Relaxed structures from a DFT study of Sc on Si's site at the single Shockley stacking fault (3,1) on (0001) in SiC (P63mc); 4H polytype

They can include metastable forms, forms that only their symmetry keeps from distorting, and reference structures, such as a clean host or a free molecule. Many lattices were held, and may come from another functional. Learned potentials proposed many of the starting structures, and made any amorphous part.

A periodic cell with the fault and a point defect at one site (144 C, 1 Sc and 143 Si atoms, charge -1), relaxed in r2SCAN:
288
Lattice="9.2277 -5.3276 0 0 10.6552 0 -1.538 -0.8879 30.2142" pbc="T T T"
Si 4.614 -2.664 0.001
Si 7.69 -2.664 0.001
Si 0 0 0.001
Si 3.076 0 0.001
Si 6.152 0 0.001
Si 1.538 2.664 0.001
Si 4.614 2.664 0.001
Si 7.69 2.664 0.001
Si 0 5.327 0.001
Si 3.076 5.327 0.001
Si 6.152 5.327 0.001
Si 1.538 7.991 0.001
C 4.613 -2.664 1.892
C 7.689 -2.664 1.892
C 0 0 1.892
C 3.076 0 1.892
C 6.151 0 1.892
C 1.538 2.664 1.892
C 4.614 2.664 1.892
C 7.689 2.664 1.892
C 0 5.327 1.892
C 3.076 5.327 1.892
C 6.152 5.327 1.892
C 1.538 7.991 1.892
Si 7.69 -4.44 2.516
Si 3.075 -1.776 2.517
Si 6.151 -1.776 2.516
Si 1.538 0.888 2.517
Si 4.613 0.888 2.517
Si 7.689 0.888 2.516
Si 0 3.551 2.517
Si 3.076 3.551 2.517
Si 6.151 3.551 2.517
Si 1.538 6.215 2.516
Si 4.613 6.215 2.516
Si 0 8.879 2.516
C 7.689 -4.441 4.398
C 3.075 -1.776 4.399
C 6.15 -1.776 4.398
C 1.537 0.887 4.4
C 4.612 0.887 4.4
C 7.688 0.887 4.399
C -0.001 3.551 4.399
C 3.075 3.551 4.4
C 6.15 3.551 4.399
C 1.537 6.215 4.398
C 4.612 6.215 4.398
C -0.001 8.879 4.398
Si 6.15 -3.552 5.03
Si 1.537 -0.889 5.034
Si 4.612 -0.889 5.034
Si 7.689 -0.889 5.033
Si -0.001 1.775 5.034
Si 3.075 1.775 5.034
Si 6.15 1.775 5.034
Si 1.537 4.439 5.034
Si 4.612 4.439 5.034
Si 7.688 4.439 5.033
Si -0.001 7.103 5.03
Si 3.075 7.103 5.033
C 6.151 -3.553 6.915
C 1.537 -0.889 6.921
C 4.613 -0.889 6.921
C 7.689 -0.889 6.92
C -0.001 1.775 6.921
C 3.075 1.775 6.922
C 6.151 1.775 6.921
C 1.537 4.439 6.921
C 4.613 4.439 6.921
C 7.688 4.439 6.92
C -0.001 7.103 6.915
C 3.075 7.103 6.92
Si 7.686 -4.44 7.547
Si 6.151 -1.779 7.547
Si 7.691 0.888 7.547
Si 1.535 6.217 7.547
Si 4.615 6.217 7.547
Si -0.002 8.876 7.547
Si 3.075 -1.776 7.551
Si 1.537 0.887 7.552
Si 4.613 0.887 7.552
Si -0.001 3.551 7.551
Si 3.075 3.551 7.552
Si 6.151 3.551 7.551
C 7.685 -4.44 9.424
C 3.076 -1.776 9.431
C 6.154 -1.781 9.424
C 1.535 0.886 9.432
C 4.616 0.886 9.432
C 7.694 0.888 9.424
C 0 3.551 9.431
C 3.076 3.554 9.432
C 6.151 3.551 9.431
C 1.535 6.219 9.424
C 4.617 6.219 9.424
C -0.002 8.874 9.424
Si 4.615 -2.662 10.068
Si 7.691 -2.666 10.068
Si -0.01 -0.006 10.056
Si 3.076 0 10.072
Si 6.162 -0.006 10.056
Si 1.538 2.664 10.072
Si 4.614 2.663 10.072
Si 7.688 2.661 10.068
Si 0.003 5.328 10.068
Si 3.076 5.339 10.056
Si 6.149 5.327 10.068
Si 1.537 7.994 10.068
C -0.021 -0.013 11.926
C 6.175 -0.013 11.927
C 3.077 5.353 11.927
C 4.618 -2.657 11.957
C 7.695 -2.67 11.957
C 3.077 0.002 11.958
C 1.541 2.663 11.958
C 4.613 2.663 11.958
C 7.686 2.658 11.957
C 0.008 5.327 11.957
C 6.145 5.327 11.957
C 1.536 7.998 11.957
Si 7.684 -4.447 12.587
Si 3.077 -1.769 12.59
Si 6.162 -1.777 12.587
Si 1.51 0.872 12.578
Si 4.643 0.872 12.578
Si 7.697 0.881 12.587
Si 0.007 3.548 12.59
Si 6.147 3.548 12.59
Si 3.077 3.585 12.578
Si 1.542 6.224 12.587
Si 4.612 6.225 12.587
Si -0.008 8.878 12.587
C 1.365 0.788 14.401
C 4.789 0.788 14.401
C 3.078 3.753 14.402
C 7.659 -4.448 14.476
C 3.077 -1.768 14.476
C 6.177 -1.8 14.476
C 7.724 0.88 14.476
C 0.008 3.548 14.476
C 6.147 3.548 14.476
C 1.531 6.249 14.476
C 4.624 6.249 14.476
C -0.022 8.856 14.476
Si 6.154 -3.551 15.1
Si 1.51 -0.899 15.088
Si 4.645 -0.899 15.088
Si 7.7 -0.893 15.099
Si -0.023 1.756 15.088
Sc 3.077 1.776 15.114
Si 6.178 1.756 15.088
Si 7.683 4.435 15.099
Si 1.545 4.471 15.088
Si 4.611 4.471 15.088
Si 0.002 7.104 15.1
Si 3.078 7.114 15.099
C 6.154 -3.551 16.996
C 1.54 -0.887 16.995
C 4.616 -0.887 16.995
C 7.693 -0.888 16.995
C 0.003 1.776 16.995
C 6.153 1.776 16.995
C 1.541 4.44 16.995
C 4.615 4.44 16.995
C 7.691 4.44 16.996
C 0.002 7.104 16.996
C 3.078 7.105 16.995
C 3.078 1.777 17.229
Si 4.616 -2.661 17.62
Si 7.693 -2.665 17.62
Si 0.004 0.002 17.621
Si 6.152 0.002 17.621
Si 7.69 2.663 17.62
Si 0.004 5.327 17.62
Si 3.078 5.326 17.621
Si 6.152 5.328 17.62
Si 1.539 7.994 17.62
Si 3.078 -0.001 17.659
Si 1.539 2.665 17.659
Si 4.617 2.665 17.659
C 4.616 -2.667 19.522
C 7.688 -2.662 19.523
C 0.004 0.002 19.525
C 6.151 0.002 19.525
C 7.694 2.665 19.522
C -0.001 5.33 19.522
C 3.078 5.325 19.525
C 6.156 5.33 19.522
C 1.539 7.988 19.522
C 3.077 -0.025 19.557
C 1.518 2.676 19.557
C 4.637 2.676 19.557
Si 6.153 -3.552 20.144
Si 7.689 -0.887 20.145
Si 3.077 1.776 20.135
Si 7.693 4.441 20.145
Si 0.001 7.104 20.144
Si 3.077 7.102 20.145
Si 1.538 -0.895 20.157
Si 4.617 -0.894 20.157
Si -0.005 1.778 20.157
Si 6.16 1.778 20.157
Si 1.535 4.445 20.157
Si 4.62 4.445 20.157
C 6.152 -3.552 22.045
C 7.692 -0.889 22.046
C 3.076 1.776 22.044
C 7.689 4.439 22.046
C 0 7.103 22.045
C 3.076 7.105 22.046
C 1.534 -0.891 22.054
C 4.619 -0.891 22.054
C -0.004 1.773 22.054
C 6.157 1.773 22.054
C 1.539 4.444 22.053
C 4.614 4.445 22.054
Si 4.615 -2.665 22.666
Si 7.689 -2.664 22.666
Si -0.002 -0.002 22.668
Si 3.076 0.001 22.662
Si 6.155 -0.002 22.668
Si 1.539 2.663 22.662
Si 4.613 2.663 22.662
Si 7.691 2.663 22.666
Si 0 5.328 22.666
Si 3.076 5.33 22.668
Si 6.152 5.328 22.666
Si 1.538 7.99 22.666
C 4.614 -2.665 24.557
C 7.689 -2.664 24.557
C -0.001 -0.001 24.559
C 3.076 -0.001 24.555
C 6.153 -0.001 24.559
C 1.538 2.664 24.555
C 4.614 2.663 24.555
C 7.691 2.664 24.557
C -0.001 5.328 24.557
C 3.076 5.328 24.559
C 6.153 5.328 24.557
C 1.538 7.99 24.557
Si 7.69 -4.44 25.184
Si 3.076 -1.776 25.182
Si 6.151 -1.776 25.184
Si 1.538 0.888 25.181
Si 4.614 0.888 25.181
Si 7.69 0.888 25.184
Si 0 3.551 25.182
Si 3.076 3.551 25.181
Si 6.152 3.551 25.182
Si 1.538 6.215 25.184
Si 4.614 6.215 25.184
Si 0 8.879 25.184
C 7.69 -4.44 27.079
C 3.076 -1.776 27.077
C 6.151 -1.776 27.079
C 1.538 0.888 27.077
C 4.614 0.888 27.077
C 7.69 0.888 27.079
C 0 3.551 27.077
C 3.076 3.551 27.077
C 6.152 3.551 27.077
C 1.538 6.215 27.079
C 4.614 6.215 27.079
C 0 8.879 27.079
Si 4.614 -2.664 27.698
Si 7.69 -2.664 27.698
Si 0 0 27.698
Si 3.076 0 27.698
Si 6.151 0 27.698
Si 1.538 2.663 27.698
Si 4.614 2.663 27.698
Si 7.69 2.664 27.698
Si 0 5.327 27.698
Si 3.076 5.327 27.698
Si 6.152 5.327 27.698
Si 1.538 7.991 27.698
C 4.614 -2.664 29.586
C 7.69 -2.664 29.586
C 0 0 29.585
C 3.076 0 29.585
C 6.152 0 29.585
C 1.538 2.664 29.585
C 4.614 2.664 29.585
C 7.69 2.664 29.586
C 0 5.327 29.586
C 3.076 5.327 29.585
C 6.152 5.327 29.586
C 1.538 7.991 29.586

A periodic cell with the fault and a point defect at one site (144 C, 1 Sc and 143 Si atoms, charge -1), relaxed in r2SCAN:
288
Lattice="9.2277 -5.3276 0 0 10.6552 0 -1.538 -0.8879 30.2142" pbc="T T T"
Si 4.614 -2.665 0.002
Si 7.69 -2.664 0.002
Si 0.001 -0.001 0.001
Si 3.076 -0.001 0.001
Si 6.152 0 0.002
Si 1.539 2.663 0.001
Si 4.614 2.663 0.002
Si 7.691 2.663 0.002
Si 0 5.327 0.002
Si 3.077 5.327 0.002
Si 6.152 5.327 0.002
Si 1.538 7.991 0.002
C 4.614 -2.665 1.895
C 7.69 -2.665 1.895
C 0.001 -0.001 1.895
C 3.077 -0.001 1.895
C 6.152 -0.001 1.895
C 1.539 2.663 1.895
C 4.614 2.663 1.895
C 7.691 2.663 1.895
C 0.001 5.327 1.895
C 3.077 5.327 1.895
C 6.153 5.327 1.896
C 1.539 7.991 1.895
Si 7.69 -4.44 2.518
Si 3.076 -1.777 2.518
Si 6.152 -1.777 2.517
Si 1.539 0.887 2.517
Si 4.614 0.887 2.517
Si 7.69 0.887 2.518
Si 0.001 3.551 2.518
Si 3.076 3.551 2.518
Si 6.153 3.551 2.517
Si 1.539 6.215 2.517
Si 4.614 6.215 2.518
Si 0.001 8.879 2.518
C 7.69 -4.441 4.403
C 3.076 -1.777 4.402
C 6.152 -1.777 4.402
C 1.538 0.886 4.402
C 4.614 0.886 4.402
C 7.69 0.887 4.402
C 0 3.55 4.402
C 3.076 3.55 4.402
C 6.152 3.55 4.402
C 1.538 6.214 4.402
C 4.614 6.214 4.403
C 0 8.878 4.403
Si 6.152 -3.553 5.034
Si 1.538 -0.889 5.035
Si 4.614 -0.89 5.034
Si 7.69 -0.889 5.034
Si 0 1.774 5.035
Si 3.076 1.774 5.034
Si 6.151 1.775 5.034
Si 1.538 4.438 5.034
Si 4.614 4.438 5.034
Si 7.69 4.438 5.035
Si 0 7.102 5.034
Si 3.076 7.102 5.034
C 6.151 -3.553 6.924
C 1.537 -0.889 6.924
C 4.613 -0.89 6.923
C 7.689 -0.889 6.923
C -0.001 1.774 6.924
C 3.075 1.774 6.924
C 6.151 1.774 6.923
C 1.537 4.438 6.923
C 4.613 4.438 6.923
C 7.689 4.438 6.924
C -0.001 7.102 6.924
C 3.076 7.102 6.923
Si 6.152 -1.777 7.55
Si 7.689 0.887 7.55
Si 1.538 6.214 7.55
Si 7.689 -4.441 7.551
Si 3.076 -1.778 7.551
Si 1.537 0.886 7.551
Si 4.613 0.886 7.55
Si -0.001 3.551 7.551
Si 3.075 3.551 7.55
Si 6.151 3.55 7.551
Si 4.613 6.213 7.55
Si 0 8.878 7.551
C 7.69 -4.441 9.432
C 3.077 -1.778 9.432
C 6.153 -1.776 9.431
C 1.538 0.887 9.432
C 4.614 0.885 9.431
C 7.688 0.888 9.431
C 6.15 3.55 9.432
C 0 3.552 9.432
C 3.074 3.551 9.431
C 1.539 6.215 9.431
C 4.614 6.213 9.431
C 0 8.879 9.432
Si 4.617 -2.667 10.065
Si 7.69 -2.665 10.068
Si 0 -0.001 10.07
Si 3.076 -0.001 10.068
Si 6.152 -0.001 10.069
Si 1.538 2.663 10.068
Si 4.61 2.661 10.065
Si 7.69 2.663 10.068
Si 0 5.331 10.065
Si 3.076 5.327 10.069
Si 6.152 5.326 10.068
Si 1.538 7.991 10.068
C 4.623 -2.669 11.948
C 4.606 2.658 11.948
C 0.001 5.336 11.948
C 7.692 -2.664 11.954
C 0.001 -0.001 11.957
C 3.076 -0.002 11.954
C 6.153 -0.001 11.958
C 1.537 2.664 11.954
C 7.689 2.665 11.954
C 3.077 5.327 11.958
C 6.153 5.325 11.954
C 1.54 7.992 11.954
Si 7.691 -4.441 12.59
Si 3.087 -1.782 12.575
Si 6.156 -1.778 12.587
Si 1.538 0.887 12.59
Si 4.611 0.885 12.588
Si 7.691 0.891 12.587
Si 3.073 3.549 12.588
Si 6.142 3.545 12.575
Si 0.001 3.563 12.575
Si 1.539 6.219 12.588
Si 4.618 6.213 12.587
Si 0.001 8.879 12.59
C 3.098 -1.788 14.439
C 6.132 3.539 14.439
C 0.001 3.576 14.439
C 7.693 -4.441 14.471
C 6.16 -1.778 14.471
C 1.537 0.887 14.471
C 4.61 0.883 14.471
C 7.689 0.895 14.471
C 3.07 3.55 14.471
C 1.541 6.222 14.471
C 4.621 6.21 14.471
C 0.001 8.882 14.471
Si 6.16 -3.556 15.106
Si 1.567 -0.904 15.092
Si 4.621 -0.895 15.101
Si 7.694 -0.879 15.101
Si 0.001 1.808 15.092
Si 3.07 1.772 15.106
Si 6.144 1.774 15.101
Si 1.536 4.448 15.101
Si 4.609 4.432 15.101
Si 7.663 4.423 15.092
Si 0.001 7.111 15.106
Si 3.086 7.102 15.101
C 1.714 -0.989 16.916
C 0.001 1.977 16.916
C 7.517 4.339 16.916
C 6.161 -3.557 16.993
C 4.649 -0.898 16.989
C 7.682 -0.854 16.989
C 3.069 1.771 16.992
C 6.128 1.751 16.989
C 4.581 4.43 16.989
C 1.548 4.474 16.989
C 0.002 7.113 16.993
C 3.103 7.079 16.989
Si 4.626 -2.67 17.617
Si 7.699 -2.63 17.606
Sc 0.002 0 17.633
Si 3.102 -0.024 17.606
Si 6.153 0 17.618
Si 1.531 2.698 17.606
Si 4.605 2.658 17.617
Si 7.658 2.654 17.606
Si 0.001 5.339 17.617
Si 3.077 5.327 17.618
Si 6.128 5.303 17.606
Si 1.573 7.981 17.606
C 4.616 -2.665 19.518
C 7.694 -2.662 19.517
C 3.077 -0.004 19.518
C 6.153 0 19.518
C 1.536 2.666 19.517
C 4.613 2.663 19.518
C 7.687 2.665 19.517
C 0.001 5.329 19.518
C 3.077 5.327 19.518
C 6.152 5.323 19.517
C 1.543 7.993 19.517
C 0.001 0 19.744
Si 6.157 -3.554 20.138
Si 4.615 -0.888 20.142
Si 7.69 -0.888 20.142
Si 3.072 1.773 20.138
Si 6.153 1.775 20.142
Si 1.539 4.439 20.142
Si 4.615 4.439 20.142
Si 0.001 7.108 20.138
Si 3.077 7.103 20.142
Si 1.541 -0.89 20.181
Si 0.001 1.778 20.181
Si 7.688 4.438 20.181
C 6.155 -3.555 22.044
C 4.617 -0.89 22.044
C 7.689 -0.885 22.044
C 3.072 1.773 22.044
C 6.149 1.773 22.044
C 1.538 4.443 22.044
C 4.61 4.437 22.044
C 0 7.107 22.044
C 3.079 7.1 22.044
C 1.559 -0.901 22.078
C 0 1.799 22.078
C 7.669 4.427 22.078
Si 4.617 -2.666 22.66
Si 7.689 -2.658 22.672
Si 0 -0.001 22.652
Si 3.082 -0.003 22.672
Si 6.152 -0.001 22.661
Si 1.539 2.669 22.672
Si 4.611 2.661 22.66
Si 7.685 2.659 22.672
Si 0 5.33 22.66
Si 3.076 5.327 22.661
Si 6.146 5.324 22.672
Si 1.543 7.987 22.672
C 4.613 -2.664 24.556
C 7.686 -2.662 24.564
C 0 -0.001 24.555
C 3.08 0.002 24.564
C 6.152 -0.001 24.557
C 1.542 2.666 24.564
C 4.615 2.663 24.555
C 7.69 2.658 24.564
C 0 5.326 24.556
C 3.076 5.327 24.557
C 6.148 5.329 24.564
C 1.538 7.986 24.564
Si 7.69 -4.441 25.182
Si 3.076 -1.777 25.183
Si 6.15 -1.776 25.184
Si 1.538 0.887 25.182
Si 4.616 0.889 25.184
Si 7.69 0.885 25.184
Si 0 3.551 25.182
Si 3.079 3.552 25.184
Si 6.152 3.551 25.183
Si 1.538 6.212 25.185
Si 4.612 6.216 25.184
Si 0 8.879 25.182
C 7.69 -4.44 27.08
C 3.076 -1.776 27.08
C 6.15 -1.776 27.081
C 1.539 0.888 27.08
C 4.616 0.889 27.081
C 7.69 0.885 27.081
C 0 3.551 27.08
C 3.078 3.552 27.081
C 6.152 3.551 27.08
C 1.538 6.213 27.082
C 4.613 6.216 27.081
C 0 8.879 27.08
Si 4.613 -2.664 27.7
Si 7.69 -2.664 27.698
Si 0.001 -0.001 27.698
Si 3.077 0 27.698
Si 6.152 -0.001 27.7
Si 1.539 2.663 27.698
Si 4.615 2.664 27.7
Si 7.69 2.663 27.698
Si 0 5.326 27.7
Si 3.076 5.327 27.7
Si 6.152 5.328 27.698
Si 1.538 7.99 27.698
C 4.614 -2.664 29.589
C 7.69 -2.664 29.588
C 0.001 -0.001 29.588
C 3.077 0 29.588
C 6.152 -0.001 29.589
C 1.539 2.663 29.588
C 4.615 2.663 29.589
C 7.69 2.663 29.588
C 0.001 5.327 29.589
C 3.077 5.327 29.589
C 6.152 5.327 29.588
C 1.539 7.991 29.588

A periodic cell with the fault and a point defect at one site (144 C, 1 Sc and 143 Si atoms, charge -1), relaxed in r2SCAN:
288
Lattice="9.2277 -5.3276 0 0 10.6552 0 -1.538 -0.8879 30.2142" pbc="T T T"
Si 4.614 -2.664 0.001
Si 7.69 -2.664 0.001
Si 0.001 0 0.001
Si 3.076 0 0.001
Si 6.152 0 0.001
Si 1.538 2.664 0.001
Si 4.614 2.664 0.001
Si 7.691 2.664 0.001
Si 0 5.327 0.001
Si 3.076 5.327 0.001
Si 6.153 5.328 0.001
Si 1.538 7.991 0.001
C 4.613 -2.664 1.89
C 7.69 -2.664 1.891
C 0 0 1.891
C 3.076 0 1.891
C 6.151 0 1.89
C 1.538 2.663 1.891
C 4.614 2.664 1.891
C 7.69 2.664 1.89
C 0 5.327 1.89
C 3.076 5.327 1.89
C 6.152 5.328 1.89
C 1.538 7.991 1.891
Si 7.69 -4.44 2.519
Si 3.075 -1.776 2.519
Si 6.151 -1.776 2.516
Si 1.538 0.888 2.519
Si 4.613 0.888 2.519
Si 7.69 0.888 2.516
Si 0 3.551 2.518
Si 3.076 3.551 2.519
Si 6.152 3.552 2.516
Si 1.538 6.215 2.516
Si 4.614 6.215 2.516
Si 0 8.879 2.519
C 7.689 -4.44 4.4
C 3.074 -1.777 4.4
C 6.15 -1.776 4.396
C 1.537 0.887 4.4
C 4.612 0.888 4.4
C 7.689 0.887 4.395
C -0.001 3.55 4.4
C 3.075 3.55 4.4
C 6.152 3.551 4.396
C 1.537 6.214 4.396
C 4.613 6.215 4.395
C 0 8.879 4.4
Si 6.149 -3.551 5.032
Si 1.537 -0.887 5.04
Si 4.613 -0.889 5.035
Si 7.687 -0.888 5.032
Si 0.001 1.774 5.04
Si 3.073 1.774 5.04
Si 6.152 1.776 5.033
Si 1.537 4.439 5.035
Si 4.615 4.439 5.032
Si 7.688 4.439 5.035
Si -0.001 7.101 5.032
Si 3.074 7.101 5.032
C 6.147 -3.55 6.916
C 1.537 -0.887 6.928
C 4.612 -0.888 6.92
C 7.684 -0.887 6.916
C 0 1.774 6.928
C 3.073 1.774 6.928
C 6.154 1.778 6.916
C 1.537 4.438 6.92
C 4.617 4.44 6.916
C 7.689 4.439 6.92
C 0 7.098 6.916
C 3.074 7.098 6.916
Si 7.683 -4.438 7.547
Si 3.075 -1.783 7.547
Si 4.618 0.89 7.548
Si -0.007 3.554 7.547
Si 3.08 3.554 7.547
Si -0.001 8.872 7.548
Si 6.148 -1.776 7.553
Si 1.537 0.887 7.58
Si 7.689 0.887 7.55
Si 6.153 3.552 7.553
Si 1.537 6.212 7.553
Si 4.613 6.215 7.55
C 7.675 -4.434 9.417
C 3.078 -1.792 9.417
C 6.149 -1.775 9.436
C 4.628 0.893 9.417
C 7.689 0.887 9.43
C -0.013 3.561 9.417
C 3.088 3.561 9.417
C 6.153 3.552 9.436
C 1.537 6.213 9.436
C 4.613 6.215 9.43
C -0.003 8.863 9.418
C 1.537 0.887 9.48
Si 4.616 -2.67 10.074
Si 7.691 -2.665 10.067
Si -0.042 -0.024 10.065
Si 3.116 -0.024 10.065
Si 6.157 0 10.074
Si 1.538 2.711 10.065
Si 4.612 2.663 10.067
Si 7.687 2.658 10.074
Si -0.004 5.332 10.074
Si 3.079 5.332 10.074
Si 6.146 5.328 10.074
Si 1.538 7.992 10.067
C -0.202 -0.117 11.882
C 3.278 -0.116 11.882
C 1.538 2.897 11.882
C 4.639 -2.694 11.966
C 7.697 -2.668 11.959
C 6.19 -0.007 11.966
C 7.665 2.634 11.967
C 4.607 2.66 11.96
C 6.113 5.321 11.967
C -0.013 5.364 11.966
C 3.089 5.364 11.966
C 1.538 7.999 11.959
Sc 1.538 0.888 12.515
Si 7.659 -4.459 12.576
Si 3.108 -1.793 12.576
Si 6.16 -1.781 12.583
Si 4.645 0.869 12.576
Si 7.69 0.888 12.594
Si 6.144 3.547 12.583
Si 0.001 3.588 12.576
Si 3.075 3.588 12.576
Si 1.538 6.225 12.583
Si 4.614 6.215 12.594
Si -0.032 8.862 12.576
C 7.689 -4.439 14.479
C 3.077 -1.777 14.479
C 6.154 -1.776 14.48
C 4.616 0.888 14.479
C 7.69 0.888 14.487
C -0.001 3.553 14.479
C 3.078 3.553 14.479
C 6.151 3.551 14.48
C 1.538 6.217 14.479
C 4.614 6.216 14.488
C 0 8.878 14.479
C 1.539 0.888 14.656
Si 6.154 -3.552 15.103
Si 1.539 -0.882 15.124
Si 4.613 -0.887 15.098
Si 7.692 -0.889 15.103
Si 0.006 1.773 15.124
Si 3.071 1.773 15.124
Si 6.151 1.776 15.103
Si 1.539 4.438 15.098
Si 4.613 4.438 15.103
Si 7.692 4.441 15.098
Si 0.001 7.106 15.103
Si 3.076 7.105 15.103
C 6.151 -3.549 17
C 1.539 -0.907 17.023
C 4.614 -0.887 16.997
C 7.688 -0.887 17
C -0.016 1.786 17.023
C 3.094 1.786 17.023
C 6.154 1.779 17
C 1.539 4.439 16.997
C 4.617 4.44 17
C 7.691 4.441 16.997
C 0.002 7.101 17
C 3.075 7.101 17
Si 4.612 -2.663 17.621
Si 7.684 -2.66 17.634
Si 0.002 0.001 17.626
Si 3.075 0.001 17.626
Si 6.151 0.002 17.621
Si 1.539 2.663 17.626
Si 4.621 2.668 17.634
Si 7.693 2.664 17.622
Si 0 5.326 17.621
Si 3.078 5.326 17.621
Si 6.154 5.33 17.621
Si 1.539 7.985 17.634
C 4.613 -2.664 19.522
C 7.685 -2.66 19.531
C 0 0 19.526
C 3.077 0 19.526
C 6.151 0.002 19.522
C 1.539 2.665 19.526
C 4.62 2.667 19.531
C 7.692 2.664 19.522
C 0 5.326 19.522
C 3.077 5.326 19.522
C 6.153 5.329 19.522
C 1.539 7.985 19.531
Si 6.15 -3.551 20.148
Si 1.538 -0.89 20.146
Si 4.614 -0.888 20.146
Si 7.688 -0.886 20.148
Si -0.001 1.777 20.145
Si 3.078 1.777 20.145
Si 6.154 1.777 20.148
Si 1.538 4.439 20.146
Si 4.616 4.441 20.148
Si 7.691 4.44 20.146
Si 0 7.101 20.148
Si 3.077 7.101 20.148
C 6.151 -3.553 22.045
C 1.538 -0.889 22.043
C 4.614 -0.889 22.043
C 7.69 -0.887 22.045
C 0 1.775 22.043
C 3.076 1.776 22.043
C 6.153 1.775 22.045
C 1.538 4.44 22.043
C 4.614 4.44 22.045
C 7.689 4.439 22.043
C -0.001 7.102 22.044
C 3.077 7.102 22.045
Si 4.614 -2.664 22.664
Si 7.689 -2.664 22.662
Si 0 0 22.662
Si 3.076 -0.001 22.662
Si 6.152 0 22.664
Si 1.538 2.663 22.662
Si 4.614 2.664 22.662
Si 7.69 2.663 22.664
Si 0 5.327 22.664
Si 3.076 5.327 22.664
Si 6.152 5.327 22.664
Si 1.538 7.991 22.662
C 4.614 -2.664 24.553
C 7.689 -2.664 24.552
C 0 0 24.552
C 3.076 0 24.552
C 6.151 0 24.553
C 1.538 2.664 24.552
C 4.614 2.663 24.552
C 7.69 2.664 24.553
C 0 5.327 24.553
C 3.076 5.327 24.553
C 6.152 5.327 24.553
C 1.538 7.991 24.552
Si 7.69 -4.44 25.18
Si 3.076 -1.776 25.18
Si 6.152 -1.776 25.181
Si 1.538 0.888 25.18
Si 4.614 0.888 25.181
Si 7.69 0.888 25.181
Si 0 3.551 25.18
Si 3.076 3.551 25.18
Si 6.152 3.551 25.181
Si 1.538 6.215 25.181
Si 4.614 6.215 25.181
Si 0 8.879 25.18
C 7.69 -4.44 27.074
C 3.076 -1.776 27.074
C 6.152 -1.776 27.075
C 1.538 0.888 27.074
C 4.614 0.888 27.074
C 7.69 0.888 27.075
C 0 3.551 27.074
C 3.076 3.551 27.074
C 6.152 3.551 27.075
C 1.538 6.215 27.075
C 4.614 6.215 27.075
C 0 8.879 27.074
Si 4.614 -2.664 27.697
Si 7.69 -2.664 27.697
Si 0 0 27.697
Si 3.076 0 27.697
Si 6.152 0 27.697
Si 1.538 2.663 27.697
Si 4.614 2.664 27.697
Si 7.69 2.664 27.697
Si 0 5.327 27.697
Si 3.076 5.327 27.697
Si 6.152 5.327 27.697
Si 1.538 7.991 27.697
C 4.614 -2.664 29.583
C 7.69 -2.664 29.583
C 0.001 0 29.583
C 3.076 0 29.583
C 6.152 0 29.583
C 1.538 2.664 29.583
C 4.614 2.664 29.583
C 7.69 2.664 29.583
C 0 5.328 29.583
C 3.076 5.328 29.583
C 6.153 5.328 29.583
C 1.538 7.992 29.583
